Relaxed structures: Cr(110) on V2C(110) (ζ-Fe2N structure)

The metal film is strained to fit the substrate, and the learned potential PET-MAD placed it. DFT then relaxed the substrate's upper half and the film's two nearest planes, with the rest of the film rigid.

The substrate's slab alone (12 C and 24 V atoms), relaxed in r2SCAN+rVV10:
36
Lattice="0 4.994 0 -7.2856 0 0 0 0 28.0898" pbc="T T F"
V -6.988 0.359 5.5
V -3.346 2.138 5.5
C -6.268 3.677 5.989
C -2.626 3.813 5.989
V -0.82 2.959 6.362
V -4.463 4.532 6.363
V -1.968 0.386 7.074
C -3.784 1.248 7.144
C -0.141 1.249 7.144
V -5.611 2.11 7.074
V -3.015 2.918 7.968
V -6.658 4.572 7.967
V -4.155 0.382 8.883
V -0.512 2.115 8.883
V -5.213 2.876 9.702
V -1.571 4.615 9.702
C -7.048 3.745 9.756
C -3.406 3.745 9.756
C -0.908 1.237 10.649
C -4.551 1.26 10.649
V -6.373 0.376 10.709
V -2.731 2.121 10.709
V -0.151 2.873 11.518
V -3.794 4.617 11.519
V -1.292 0.417 12.439
V -4.934 2.079 12.439
V -2.34 2.884 13.331
C -4.166 3.749 13.258
C -0.523 3.741 13.258
V -5.983 4.606 13.331
V -3.48 0.464 14.038
V -7.123 2.032 14.037
C -5.318 1.18 14.415
C -1.675 1.316 14.415
V -4.598 2.855 14.903
V -0.954 4.636 14.902

The strained film alone (24 Cr atoms), relaxed in r2SCAN+rVV10:
24
Lattice="0 4.994 0 -7.2856 0 0 0 0 28.0898" pbc="T T F"
Cr -6.137 0.315 16.925
Cr -1.28 1.147 16.925
Cr -3.708 1.979 16.925
Cr -6.137 2.812 16.925
Cr -1.28 3.644 16.925
Cr -3.708 4.476 16.925
Cr -2.494 0.315 19.018
Cr -4.923 1.147 19.018
Cr -0.065 1.979 19.018
Cr -2.494 2.812 19.018
Cr -4.923 3.644 19.018
Cr -0.065 4.476 19.018
Cr -6.137 0.315 21.114
Cr -1.28 1.147 21.114
Cr -3.708 1.979 21.114
Cr -6.137 2.812 21.114
Cr -1.28 3.644 21.114
Cr -3.708 4.476 21.114
Cr -2.494 0.315 23.196
Cr -4.923 1.147 23.196
Cr -0.066 1.979 23.196
Cr -2.494 2.812 23.196
Cr -4.923 3.644 23.196
Cr -0.066 4.476 23.196

The substrate's slab alone (12 C and 24 V atoms), relaxed in r2SCAN+rVV10:
36
Lattice="0 4.994 0 -7.2856 0 0 0 0 28.0898" pbc="T T F"
V -6.988 0.359 5.5
V -3.346 2.138 5.5
C -6.268 3.677 5.989
C -2.626 3.813 5.989
V -0.82 2.959 6.362
V -4.463 4.532 6.363
V -1.968 0.386 7.074
C -3.784 1.248 7.144
C -0.141 1.249 7.144
V -5.611 2.11 7.074
V -3.015 2.918 7.968
V -6.658 4.572 7.967
V -4.155 0.382 8.883
V -0.512 2.115 8.883
V -5.213 2.876 9.702
V -1.571 4.615 9.702
C -7.048 3.745 9.756
C -3.406 3.745 9.756
V -6.375 0.372 10.713
C -0.907 1.24 10.652
C -4.551 1.257 10.653
V -2.732 2.125 10.714
V -0.142 2.871 11.519
V -3.785 4.62 11.519
V -1.319 0.425 12.443
V -4.963 2.071 12.444
V -2.366 2.901 13.287
C -4.199 3.743 13.269
C -0.557 3.747 13.27
V -6.01 4.588 13.293
V -3.533 0.461 14.053
V -7.176 2.035 14.054
C -5.399 1.143 14.412
C -1.756 1.353 14.409
V -4.656 2.871 14.954
V -1.011 4.623 14.955
